Relaxed structures: P63/mcm Ta5N6(10-12) on Pbcn W2C(010)

1 cell of Ta5N6(10-12) on 3 of W2C(010), with [1-210] along [001]; the film is strained by +2.8% and +0.4% in the plane and −1.0% along its normal. The learned potential PET-MAD placed the film on the substrate, for up to three pairs of terminations. DFT then relaxed up to 6 Å on each side of the interface, with the rest of the substrate held and the rest of the film rigid, and the same atoms of each slab alone.

The interface (24 C, 48 N, 40 Ta and 48 W atoms), relaxed in r2SCAN+rVV10:
160
Lattice="0 5.1941 0 -14.1144 0 0 0 0 38.4" pbc="T T F"
C -11.767 3.896 6.785
C -7.062 3.896 6.785
C -2.357 3.896 6.785
W -10.771 0.396 7.072
W -6.066 0.396 7.072
W -1.361 0.396 7.072
W -12.745 2.192 7.075
W -8.04 2.192 7.075
W -3.335 2.192 7.075
C -9.411 1.294 8.412
C -4.706 1.294 8.412
C -0.001 1.294 8.412
W -10.602 3.009 8.419
W -5.897 3.009 8.419
W -1.192 3.009 8.419
W -12.921 4.775 8.421
W -8.216 4.775 8.421
W -3.511 4.775 8.421
W -10.614 0.425 9.941
W -5.91 0.425 9.941
W -1.205 0.425 9.941
W -12.911 2.167 9.939
W -8.207 2.167 9.939
W -3.502 2.167 9.939
C -9.41 3.893 9.928
C -4.705 3.893 9.928
C 0 3.893 9.928
C -11.762 1.299 11.479
C -7.057 1.299 11.479
C -2.352 1.299 11.479
W -10.549 3.02 11.453
W -5.844 3.02 11.453
W -1.139 3.02 11.453
W -12.976 4.77 11.454
W -8.271 4.77 11.454
W -3.566 4.77 11.454
W -3.564 2.171 12.937
C -11.761 3.901 12.945
C -2.344 3.883 12.937
W -10.559 0.432 12.963
W -5.864 0.414 12.976
W -1.139 0.394 12.952
W -12.976 2.188 12.953
W -8.253 2.183 12.965
C -7.053 3.895 12.956
C -9.413 1.333 14.484
C -4.724 1.274 14.49
C -0.032 1.277 14.49
W -5.919 2.999 14.532
W -1.21 3.006 14.505
W -10.602 3.086 14.519
W -3.527 4.74 14.462
W -12.916 4.76 14.507
W -8.185 4.813 14.519
W -10.624 0.476 15.929
W -12.898 2.227 15.876
W -8.201 2.236 15.937
W -3.473 2.187 15.856
W -1.244 0.308 15.965
W -5.922 0.392 16.037
C -9.408 3.947 16.069
C -4.673 3.915 16.055
C -0.003 3.854 16.107
C -2.679 0.912 17.247
C -11.745 1.557 17.379
C -7.139 1.327 17.457
W -1.26 2.757 17.523
W -5.886 2.937 17.509
W -8.125 4.734 17.524
W -12.857 4.927 17.515
W -10.756 3.352 17.66
W -3.353 4.181 17.784
N -8.893 0.584 19.139
Ta -3.704 1.259 19.1
Ta -10.858 1.226 19.195
N -1.514 1.7 19.242
N -5.705 1.961 19.416
Ta -7.827 2.292 19.356
N -12.906 0.507 19.492
Ta -0.766 5.069 19.478
N -10.008 3.047 19.817
N -2.934 4.594 19.892
Ta -4.811 3.646 20.256
Ta -11.947 3.987 20.264
N -6.894 4.231 20.62
Ta -1.922 2.903 20.686
N -13.977 3.374 20.663
Ta -8.929 4.569 20.658
N -3.807 1.89 21.143
N -10.857 0.467 21.15
Ta -5.811 0.867 21.322
Ta -12.897 1.55 21.372
N -7.738 1.644 21.527
N -0.692 0.742 21.614
N -11.895 3.288 22.313
N -4.832 4.306 22.306
Ta -6.86 3.373 22.561
Ta -13.918 4.215 22.588
N -1.827 3.274 22.77
N -8.875 4.289 22.754
Ta -10.87 5.038 23.048
Ta -3.813 2.53 23.057
N -12.83 0.722 23.396
N -5.788 1.66 23.363
Ta -7.868 0.841 23.597
Ta -0.815 1.541 23.62
N -2.911 0.796 23.908
N -9.966 1.584 23.902
Ta -11.931 2.442 24.182
Ta -4.888 5.137 24.174
N -13.904 3.298 24.502
N -6.845 4.271 24.505
Ta -8.867 3.335 24.724
Ta -1.805 4.24 24.722
N -3.827 3.38 24.983
N -10.889 4.194 24.987
N -0.826 0.781 25.659
N -7.888 1.595 25.66
Ta -9.911 0.734 25.922
Ta -2.847 1.64 25.923
N -4.869 0.705 26.141
N -11.926 1.674 26.143
Ta -13.925 2.513 26.445
Ta -6.866 5.047 26.449
N -1.774 3.368 26.722
N -8.832 4.202 26.725
Ta -10.875 3.4 27.008
Ta -3.818 4.169 27.006
N -5.873 3.352 27.265
N -12.932 4.216 27.267
Ta -7.862 2.503 27.578
Ta -0.802 5.061 27.578
N -2.795 0.686 27.893
N -9.853 1.689 27.896
Ta -11.843 0.747 28.069
Ta -4.785 1.627 28.068
N -6.81 0.772 28.327
N -13.868 1.601 28.326
N -3.841 3.391 29.044
N -10.901 4.177 29.044
Ta -12.9 3.335 29.244
Ta -5.84 4.231 29.244
N -7.899 3.33 29.469
N -0.845 4.234 29.467
Ta -2.749 0.123 29.997
Ta -9.81 2.242 30.003
N -4.777 0.778 30.164
N -11.836 1.592 30.166
Ta -13.845 0.823 30.264
Ta -6.788 1.55 30.264
N -8.782 0.706 30.765
N -1.734 1.664 30.761
Ta -3.939 2.673 30.837
Ta -10.995 4.889 30.838
Ta -0.799 3.392 31.234
Ta -7.855 4.174 31.237
N -5.908 3.233 31.27
N -12.966 4.329 31.267
N -9.803 3.513 31.619
N -2.744 4.046 31.62

The strained slab of P63/mcm Ta5N6(10-12) alone (48 N and 40 Ta atoms), relaxed in r2SCAN+rVV10:
88
Lattice="0 5.1941 0 -14.1144 0 0 0 0 25.6" pbc="T T F"
N -8.797 1 6.413
N -1.741 1.312 6.412
N -12.765 0.622 6.88
Ta -3.674 0.713 6.891
Ta -10.73 1.599 6.891
N -5.708 1.69 6.881
Ta -0.531 0.02 7.248
Ta -7.588 2.293 7.25
N -9.844 3.333 7.383
N -2.787 4.173 7.382
Ta -4.77 3.345 7.89
Ta -11.827 4.162 7.889
N -13.962 3.342 8.008
N -6.904 4.165 8.01
Ta -1.93 2.54 8.116
Ta -8.985 4.966 8.117
N -10.8 0.776 8.692
N -3.743 1.535 8.692
Ta -5.778 0.669 8.875
Ta -12.835 1.644 8.873
N -0.709 0.78 9.048
N -7.766 1.532 9.049
N -11.905 3.355 9.802
N -4.848 4.151 9.803
Ta -13.916 4.197 10.048
Ta -6.86 3.309 10.05
N -1.795 3.262 10.207
N -8.853 4.247 10.208
Ta -3.727 2.488 10.482
Ta -10.785 5.02 10.483
N -12.808 0.756 10.851
N -5.75 1.557 10.853
Ta -7.846 0.774 11.111
Ta -0.788 1.539 11.108
N -2.862 0.75 11.397
N -9.921 1.563 11.396
Ta -11.86 2.451 11.691
Ta -4.802 5.056 11.692
N -13.858 3.266 11.979
N -6.798 4.239 11.983
Ta -8.82 3.302 12.201
Ta -1.758 4.207 12.2
N -3.78 3.347 12.461
N -10.842 4.161 12.465
N -0.78 0.748 13.137
N -7.842 1.562 13.138
Ta -9.865 0.701 13.4
Ta -2.8 1.607 13.401
N -4.823 0.672 13.619
N -11.879 1.641 13.621
Ta -13.878 2.481 13.923
Ta -6.82 5.015 13.927
N -1.727 3.335 14.2
N -8.785 4.17 14.202
Ta -10.829 3.367 14.485
Ta -3.772 4.136 14.484
N -5.827 3.319 14.743
N -12.886 4.183 14.744
Ta -7.816 2.47 15.055
Ta -0.756 5.029 15.056
N -2.749 0.653 15.371
N -9.806 1.656 15.374
Ta -11.796 0.714 15.547
Ta -4.738 1.595 15.546
N -6.764 0.739 15.805
N -13.822 1.568 15.804
N -3.795 3.359 16.522
N -10.855 4.144 16.522
Ta -12.853 3.302 16.722
Ta -5.794 4.198 16.721
N -7.853 3.297 16.947
N -0.799 4.201 16.945
Ta -2.703 0.09 17.474
Ta -9.763 2.209 17.481
N -4.73 0.745 17.642
N -11.79 1.559 17.643
Ta -13.799 0.79 17.741
Ta -6.741 1.517 17.742
N -8.736 0.674 18.243
N -1.688 1.631 18.238
Ta -3.893 2.64 18.315
Ta -10.949 4.857 18.316
N -5.862 3.2 18.748
Ta -0.753 3.359 18.712
Ta -7.808 4.141 18.714
N -12.92 4.296 18.744
N -9.757 3.481 19.096
N -2.698 4.013 19.098

The interface (24 C, 48 N, 40 Ta and 48 W atoms), relaxed in r2SCAN+rVV10:
160
Lattice="0 5.1941 0 -14.1144 0 0 0 0 38.4" pbc="T T F"
C -11.766 1.294 6.747
C -7.061 1.294 6.747
C -2.356 1.294 6.747
W -10.509 2.858 7.088
W -5.804 2.858 7.088
W -1.1 2.858 7.088
W -13.016 4.918 7.09
W -8.311 4.918 7.09
W -3.607 4.918 7.09
W -10.494 0.4 8.31
W -5.789 0.4 8.31
W -1.085 0.4 8.31
W -13.027 2.187 8.311
W -8.322 2.187 8.311
W -3.617 2.187 8.311
C -11.76 3.89 8.319
C -7.056 3.89 8.319
C -2.351 3.89 8.319
C -9.409 1.295 9.901
C -4.705 1.295 9.901
C 0 1.295 9.901
W -10.627 3.035 9.906
W -5.922 3.035 9.906
W -1.218 3.035 9.906
W -12.899 4.747 9.903
W -8.194 4.747 9.903
W -3.489 4.747 9.903
W -10.626 0.425 11.38
W -5.921 0.425 11.38
W -1.216 0.425 11.38
W -12.9 2.166 11.381
W -8.195 2.166 11.381
W -3.49 2.166 11.381
C -9.409 3.893 11.377
C -4.705 3.893 11.377
C 0 3.893 11.377
C -11.762 1.296 12.932
C -7.065 1.287 12.94
C -2.35 1.297 12.941
W -10.553 3.022 12.918
W -5.856 3.021 12.923
W -1.134 3.032 12.935
W -8.28 4.75 12.944
W -12.967 4.761 12.919
W -3.566 4.77 12.936
W -13.026 2.176 14.347
W -10.567 0.439 14.427
W -5.81 0.41 14.359
W -1.12 0.413 14.399
W -8.277 2.148 14.409
W -3.565 2.197 14.39
C -11.778 3.893 14.416
C -7.067 3.888 14.425
C -2.345 3.904 14.448
W -10.596 3.036 15.921
C -9.434 1.267 16.018
C -0.055 1.268 15.974
C -4.64 1.358 15.984
W -5.931 3.035 15.976
W -1.225 3.019 16.012
W -12.916 4.737 15.987
W -8.276 4.699 15.981
W -3.406 4.818 16.037
W -6.05 0.325 17.06
W -12.808 2.233 17.139
W -10.719 0.355 17.403
W -8.26 2.204 17.418
W -3.553 2.324 17.381
W -1.153 0.337 17.486
C -4.733 4.006 17.502
C -9.459 3.934 17.573
C -0.021 3.832 17.726
N -11.74 1.388 18.91
N -4.409 1.751 19.196
Ta -10.502 3.075 19.228
Ta -3.703 5.087 19.167
N -1.612 1.04 19.424
Ta -6.511 1.071 19.503
Ta -13.777 2.143 19.458
N -8.524 2.105 19.507
N -12.621 3.791 20.104
N -5.582 4.512 20.114
Ta -0.623 4.561 20.349
Ta -7.61 3.798 20.429
N -2.717 3.816 20.606
N -9.7 4.55 20.607
Ta -11.674 0.214 20.655
Ta -4.652 2.86 20.88
N -13.655 1.067 21.221
N -6.586 2.044 21.306
Ta -8.651 1.121 21.443
Ta -1.652 2.048 21.431
N -10.6 1.957 21.606
N -3.577 1.218 21.741
N -0.649 3.783 22.335
N -7.69 4.604 22.377
Ta -9.733 3.705 22.6
Ta -2.678 4.677 22.606
N -11.717 4.701 22.785
N -4.681 3.699 22.861
Ta -13.646 0.254 23.092
Ta -6.659 2.916 23.133
N -1.546 1.171 23.434
N -8.635 2.011 23.447
Ta -10.711 1.217 23.677
Ta -3.651 1.976 23.719
N -5.753 1.185 23.994
N -12.808 2.004 23.966
Ta -0.664 2.879 24.225
Ta -7.723 0.303 24.254
N -2.627 3.706 24.564
N -9.682 4.679 24.568
Ta -11.704 3.742 24.787
Ta -4.642 4.647 24.785
N -6.664 3.788 25.046
N -13.726 4.601 25.05
N -3.663 1.188 25.722
N -10.725 2.002 25.723
Ta -12.748 1.141 25.985
Ta -5.684 2.047 25.986
N -7.706 1.112 26.204
N -0.648 2.082 26.206
Ta -9.703 0.261 26.512
Ta -2.647 2.921 26.508
N -4.61 3.775 26.785
N -11.668 4.61 26.787
Ta -13.712 3.807 27.07
Ta -6.655 4.577 27.069
N -8.71 3.759 27.328
N -1.655 4.623 27.329
Ta -3.639 0.275 27.64
Ta -10.699 2.91 27.64
N -5.632 1.093 27.956
N -12.69 2.096 27.958
Ta -0.565 1.154 28.132
Ta -7.622 2.035 28.131
N -9.647 1.179 28.39
N -2.59 2.008 28.389
N -6.678 3.799 29.107
N -13.738 4.585 29.107
Ta -1.622 3.742 29.307
Ta -8.677 4.638 29.306
N -10.736 3.737 29.532
N -3.682 4.641 29.53
Ta -5.586 0.53 30.059
Ta -12.647 2.65 30.066
N -7.614 1.185 30.226
N -0.559 1.999 30.228
Ta -2.568 1.23 30.326
Ta -9.624 1.957 30.327
N -11.619 1.114 30.828
N -4.571 2.072 30.823
Ta -13.832 0.103 30.901
Ta -6.776 3.08 30.9
N -8.745 3.641 31.333
Ta -3.636 3.799 31.297
Ta -10.692 4.581 31.299
N -1.688 4.736 31.329
N -12.64 3.921 31.681
N -5.581 4.453 31.683
